Relaxed structures from a DFT study of Fe on Mo's site beside an adatom of H in free-standing monolayer 2H-MoS2

They can include metastable forms and reference structures, such as a clean host or a free molecule. Learned potentials proposed many of the starting structures, and made any amorphous part.

A slab (FeHMo35S72, charge +1), relaxed in rev-vdW-DF2:
109
Lattice="19.0201 0 0 -9.5101 16.4719 0 0 0 19" pbc="T T F"
S 0.008 1.804 7.332
S 3.191 1.842 7.301
S 6.356 1.835 7.328
S 1.586 4.586 7.317
S 4.768 4.587 7.328
S 7.937 4.582 7.346
S -0.002 7.32 7.341
S 3.177 7.327 7.341
S -1.587 10.065 7.348
S -3.172 12.81 7.341
S -7.944 15.577 7.332
S -4.745 15.553 7.317
S -1.577 15.56 7.341
S 9.524 1.834 7.352
S 12.695 1.829 7.381
S 15.848 1.778 7.415
S -1.588 4.549 7.355
S 11.102 4.575 7.362
S 14.267 4.558 7.371
S -3.175 7.311 7.356
S 6.35 7.332 7.352
S 9.513 7.328 7.362
S 12.677 7.32 7.362
S -4.767 10.067 7.356
S 1.592 10.071 7.352
S 4.767 10.08 7.367
S 7.931 10.08 7.381
S 11.081 10.077 7.372
S -6.365 12.822 7.355
S 0.008 12.815 7.352
S 3.188 12.822 7.379
S 6.368 12.845 7.429
S 9.464 12.836 7.415
S 1.603 15.561 7.367
S 4.798 15.564 7.429
S 8.017 15.61 7.582
Fe 0.155 0.091 8.746
Mo 3.172 0.008 8.868
Mo 6.336 0.006 8.898
Mo 9.509 0.004 8.92
Mo -1.572 2.72 8.934
Mo 1.593 2.744 8.868
Mo 7.929 2.748 8.91
Mo 11.098 2.748 8.934
Mo 4.763 2.75 8.888
Mo 0.006 5.482 8.903
Mo 3.174 5.484 8.898
Mo 6.345 5.493 8.91
Mo 9.514 5.493 8.925
Mo 12.683 5.49 8.934
Mo 15.853 5.479 8.927
Mo -4.756 8.236 8.925
Mo -1.585 8.231 8.915
Mo 1.586 8.231 8.911
Mo 4.758 8.234 8.92
Mo 7.928 8.237 8.935
Mo 11.096 8.239 8.934
Mo -3.175 10.984 8.915
Mo -0.001 10.981 8.917
Mo 3.171 10.981 8.933
Mo 12.672 10.99 8.928
Mo -4.76 13.737 8.904
Mo -1.588 13.73 8.911
Mo 1.585 13.728 8.933
Mo -7.94 13.751 8.934
Mo 12.678 0.006 8.956
Mo 14.271 2.743 8.961
Mo 6.344 10.977 8.956
Mo 9.511 10.988 8.961
Mo 4.751 13.725 8.979
Mo 7.92 13.729 9.057
Mo 6.339 16.467 9.057
S 0.022 1.7 10.362
S 3.171 1.831 10.444
S -8.028 15.642 10.361
S 6.335 1.833 10.468
S 9.501 1.833 10.49
S 12.669 1.841 10.521
S -1.562 4.567 10.485
S 1.589 4.552 10.461
S 4.755 4.57 10.468
S 7.922 4.574 10.484
S 11.093 4.58 10.5
S 14.269 4.588 10.51
S -3.164 7.318 10.49
S 0.004 7.311 10.477
S 3.167 7.307 10.476
S 6.337 7.312 10.49
S 9.512 7.317 10.5
S 12.684 7.323 10.499
S 4.744 10.048 10.503
S -4.754 10.073 10.49
S -1.588 10.065 10.482
S 1.577 10.056 10.487
S 7.928 10.051 10.521
S 11.108 10.063 10.51
S -6.336 12.836 10.485
S -3.177 12.82 10.477
S -0.013 12.81 10.487
S 3.146 12.798 10.518
S -4.773 15.572 10.462
S -1.599 15.562 10.477
S 1.563 15.557 10.503
S 15.863 1.862 10.554
S 6.308 12.766 10.553
S 9.544 12.807 10.554
S 4.7 15.553 10.552
S 7.812 15.492 10.82
H 6.897 14.963 11.699

A slab (FeHMo35S72, net moment 1 μB), relaxed in rev-vdW-DF2:
109
Lattice="19.0201 0 0 -9.5101 16.4719 0 0 0 19" pbc="T T F"
S 3.184 1.837 7.319
S 6.356 1.834 7.342
S 1.576 4.571 7.341
S 4.76 4.586 7.347
S -7.859 15.541 7.303
S -4.706 15.539 7.32
S -0.009 1.771 7.372
S 9.519 1.835 7.368
S 12.677 1.831 7.399
S 15.817 1.798 7.43
S -1.596 4.546 7.372
S 7.93 4.587 7.363
S 11.095 4.582 7.379
S 14.258 4.57 7.391
S -3.173 7.311 7.374
S -0.002 7.312 7.365
S 3.173 7.323 7.362
S 6.346 7.337 7.37
S 9.509 7.336 7.378
S 12.675 7.327 7.379
S -4.757 10.063 7.37
S -1.579 10.058 7.366
S 1.595 10.067 7.371
S 4.767 10.085 7.386
S 7.929 10.093 7.397
S 11.082 10.085 7.384
S -6.34 12.809 7.361
S -3.153 12.799 7.352
S 0.016 12.808 7.368
S 3.191 12.824 7.399
S 6.368 12.863 7.445
S 9.466 12.853 7.422
S -1.563 15.553 7.354
S 1.599 15.558 7.382
S 4.782 15.572 7.439
S 8.042 15.664 7.646
Fe 0.305 0.037 8.751
Mo 6.354 0 8.91
Mo 9.51 0.002 8.936
Mo 1.58 2.73 8.889
Mo 4.762 2.744 8.9
Mo 7.924 2.75 8.925
Mo -3.168 5.485 8.947
Mo 0 5.472 8.926
Mo 3.165 5.478 8.917
Mo 6.338 5.496 8.927
Mo 9.507 5.5 8.941
Mo -4.754 8.238 8.942
Mo -1.584 8.229 8.934
Mo 1.586 8.229 8.931
Mo 4.755 8.237 8.939
Mo 7.925 8.247 8.95
Mo 11.093 8.249 8.948
Mo -6.338 10.988 8.939
Mo -3.165 10.978 8.93
Mo 0.004 10.976 8.935
Mo -4.736 13.727 8.912
Mo -1.578 13.723 8.926
Mo -7.912 13.75 8.929
Mo -6.294 16.453 8.871
Mo 12.664 0.003 8.974
Mo 17.392 2.729 8.955
Mo 11.085 2.753 8.951
Mo 14.244 2.754 8.979
Mo 12.674 5.501 8.95
Mo 3.171 10.981 8.952
Mo 6.343 10.99 8.972
Mo 9.514 11.002 8.971
Mo 1.585 13.727 8.951
Mo 4.749 13.736 8.998
Mo 15.795 0.029 9.075
Mo 7.921 13.751 9.062
S 0 1.667 10.372
S 3.171 1.815 10.45
S -7.954 15.623 10.381
S 6.334 1.83 10.48
S 9.493 1.833 10.505
S 12.649 1.843 10.538
S 1.58 4.535 10.48
S -1.571 4.564 10.511
S 4.75 4.564 10.482
S 7.916 4.577 10.498
S 11.084 4.587 10.515
S 14.257 4.6 10.526
S -3.165 7.32 10.509
S 0.003 7.305 10.495
S 3.166 7.302 10.494
S 6.335 7.317 10.506
S 9.508 7.327 10.513
S 12.679 7.333 10.514
S -4.748 10.073 10.505
S -1.583 10.06 10.5
S 1.58 10.053 10.506
S 4.748 10.054 10.52
S 7.931 10.067 10.532
S 11.107 10.076 10.521
S -6.322 12.833 10.491
S -3.164 12.812 10.492
S -0.008 12.805 10.505
S 3.149 12.8 10.535
S -4.742 15.558 10.476
S -1.59 15.556 10.492
S 1.557 15.555 10.522
S 15.827 1.884 10.577
S 6.318 12.786 10.566
S 9.551 12.831 10.553
S 4.68 15.558 10.583
S 7.82 15.538 10.801
H 6.926 15.004 11.697

A slab (FeHMo35S72, charge -1, net moment 2 μB), relaxed in rev-vdW-DF2:
109
Lattice="19.0201 0 0 -9.5101 16.4719 0 0 0 19" pbc="T T F"
S 3.18 1.836 7.316
S 6.354 1.827 7.344
S 0.001 1.862 7.325
S 1.584 4.615 7.324
S 4.759 4.589 7.344
S -7.897 15.542 7.326
S -4.721 15.536 7.324
S 9.522 1.828 7.371
S 12.688 1.821 7.403
S 15.833 1.789 7.426
S -1.596 4.576 7.361
S 7.932 4.58 7.364
S 11.101 4.573 7.382
S 14.266 4.565 7.392
S -3.172 7.321 7.374
S -0.002 7.334 7.36
S 3.174 7.339 7.359
S 6.344 7.333 7.372
S 9.511 7.327 7.383
S 12.68 7.321 7.383
S -4.756 10.064 7.374
S -1.581 10.069 7.368
S 1.593 10.078 7.373
S 4.762 10.084 7.388
S 7.921 10.077 7.403
S 11.086 10.072 7.392
S -6.345 12.802 7.362
S -3.16 12.803 7.36
S 0.014 12.812 7.373
S 3.192 12.824 7.407
S 6.365 12.845 7.443
S 9.466 12.817 7.426
S -1.567 15.551 7.359
S 1.604 15.554 7.388
S 4.796 15.561 7.443
S 8.086 15.649 7.675
Fe 0.316 0.182 8.729
Mo 4.757 2.747 8.894
Mo 7.925 2.743 8.925
Mo 1.585 2.784 8.87
Mo 17.403 2.759 8.936
Mo -3.163 5.496 8.945
Mo 0.004 5.498 8.918
Mo 3.167 5.499 8.913
Mo 6.338 5.492 8.925
Mo 9.51 5.491 8.942
Mo -4.751 8.238 8.945
Mo -1.584 8.24 8.935
Mo 1.585 8.242 8.931
Mo 4.753 8.238 8.94
Mo -6.332 10.985 8.945
Mo -3.166 10.98 8.935
Mo 0.002 10.982 8.94
Mo -4.747 13.726 8.918
Mo -1.58 13.724 8.931
Mo 11.091 13.692 8.937
Mo -6.307 16.453 8.87
Mo -3.164 16.466 8.912
Mo 0.001 16.469 8.94
Mo 11.093 2.744 8.952
Mo 14.259 2.748 8.976
Mo 12.682 5.493 8.951
Mo 7.923 8.234 8.953
Mo 11.098 8.236 8.952
Mo 3.169 10.981 8.957
Mo 6.331 10.98 8.978
Mo 9.509 10.975 8.977
Mo 1.584 13.725 8.957
Mo 4.756 13.727 9.004
Mo 3.165 16.465 8.977
Mo 15.814 0.017 9.069
Mo 7.921 13.686 9.069
S 0.019 1.732 10.368
S 3.158 1.823 10.435
S -8.001 15.623 10.368
S 6.326 1.828 10.476
S 9.496 1.829 10.506
S 12.664 1.837 10.536
S -1.565 4.58 10.503
S 1.584 4.567 10.477
S 4.746 4.564 10.476
S 7.916 4.57 10.496
S 11.091 4.578 10.515
S 14.269 4.593 10.523
S -3.161 7.325 10.511
S 0.004 7.319 10.495
S 3.164 7.312 10.495
S 6.332 7.309 10.506
S 9.51 7.316 10.515
S 12.686 7.324 10.516
S 4.741 10.049 10.526
S 7.922 10.049 10.536
S -4.747 10.071 10.511
S -1.584 10.067 10.505
S 1.578 10.059 10.511
S 11.112 10.06 10.524
S -6.326 12.827 10.503
S -3.17 12.816 10.495
S -0.009 12.808 10.511
S 3.15 12.8 10.539
S -4.763 15.56 10.478
S -1.595 15.556 10.495
S 1.563 15.554 10.526
S 15.853 1.878 10.562
S 6.311 12.767 10.584
S 9.553 12.79 10.563
S 4.702 15.555 10.584
S 7.867 15.523 10.766
H 6.983 15.013 11.684

A slab (FeHMo35S72, charge -2, net moment 5 μB), relaxed in rev-vdW-DF2:
109
Lattice="19.0201 0 0 -9.5101 16.4719 0 0 0 19" pbc="T T F"
S -0.002 1.899 7.339
S -7.866 15.521 7.339
S 3.166 1.828 7.36
S 6.344 1.826 7.363
S 9.515 1.827 7.376
S 12.685 1.823 7.394
S 15.85 1.81 7.412
S -1.591 4.594 7.373
S 1.585 4.608 7.353
S 4.753 4.581 7.363
S 7.927 4.576 7.373
S 11.099 4.574 7.383
S 14.269 4.571 7.389
S -3.169 7.327 7.377
S -0.002 7.336 7.369
S 3.168 7.335 7.366
S 6.34 7.327 7.376
S 9.511 7.325 7.383
S 12.682 7.322 7.384
S -4.749 10.064 7.377
S -1.581 10.068 7.372
S 1.585 10.073 7.373
S 4.751 10.071 7.381
S 7.922 10.074 7.394
S 11.093 10.072 7.389
S -6.327 12.798 7.373
S -3.158 12.802 7.369
S 0.006 12.808 7.373
S 3.171 12.812 7.39
S 6.334 12.814 7.399
S 9.492 12.822 7.412
S -4.727 15.541 7.353
S -1.574 15.548 7.366
S 1.587 15.551 7.381
S 4.754 15.55 7.399
S 7.97 15.583 7.552
Fe 0.153 0.089 8.87
Mo 4.755 2.745 8.923
Mo 7.924 2.742 8.935
Mo 11.093 2.742 8.95
Mo -1.597 2.781 8.943
Mo 1.6 2.791 8.917
Mo -3.165 5.507 8.949
Mo 0.002 5.511 8.936
Mo 3.167 5.509 8.93
Mo 6.337 5.492 8.935
Mo 9.509 5.49 8.944
Mo -4.749 8.239 8.948
Mo -1.583 8.245 8.943
Mo 1.584 8.245 8.939
Mo 4.749 8.238 8.942
Mo 7.921 8.236 8.95
Mo -6.323 10.977 8.949
Mo -3.161 10.979 8.943
Mo 0.001 10.982 8.943
Mo -7.901 13.698 8.943
Mo -4.736 13.718 8.935
Mo -1.578 13.721 8.939
Mo -6.293 16.462 8.917
Mo -3.156 16.46 8.93
Mo -0.001 16.466 8.942
Mo 15.778 0.001 9.005
Mo 14.264 2.747 8.964
Mo 12.682 5.493 8.951
Mo 11.098 8.237 8.951
Mo 3.162 10.978 8.95
Mo 6.321 10.975 8.962
Mo 9.511 10.979 8.964
Mo 1.578 13.721 8.95
Mo 4.74 13.718 8.972
Mo 7.89 13.663 9.005
Mo 3.155 16.459 8.962
S 3.164 1.826 10.476
S 6.333 1.826 10.494
S 9.501 1.827 10.508
S 12.671 1.83 10.523
S 0.014 1.853 10.476
S 15.86 1.856 10.532
S -1.575 4.595 10.514
S 1.59 4.592 10.501
S 4.748 4.572 10.494
S 7.918 4.572 10.503
S 11.093 4.575 10.513
S 14.268 4.586 10.52
S -3.163 7.33 10.516
S 0.003 7.331 10.508
S 3.165 7.323 10.506
S 6.333 7.315 10.508
S 9.509 7.319 10.513
S 12.684 7.323 10.515
S -4.743 10.067 10.516
S -1.581 10.069 10.513
S 1.578 10.064 10.514
S 4.738 10.053 10.521
S 7.92 10.058 10.523
S 11.105 10.064 10.52
S -6.319 12.81 10.514
S -3.16 12.809 10.508
S -0.005 12.807 10.514
S 3.15 12.8 10.526
S 9.537 12.807 10.532
S 1.565 15.549 10.521
S -7.898 15.558 10.476
S -4.738 15.552 10.501
S -1.586 15.551 10.506
S 6.302 12.772 10.555
S 4.702 15.544 10.556
S 7.881 15.531 10.599
H 7.123 15.094 11.661
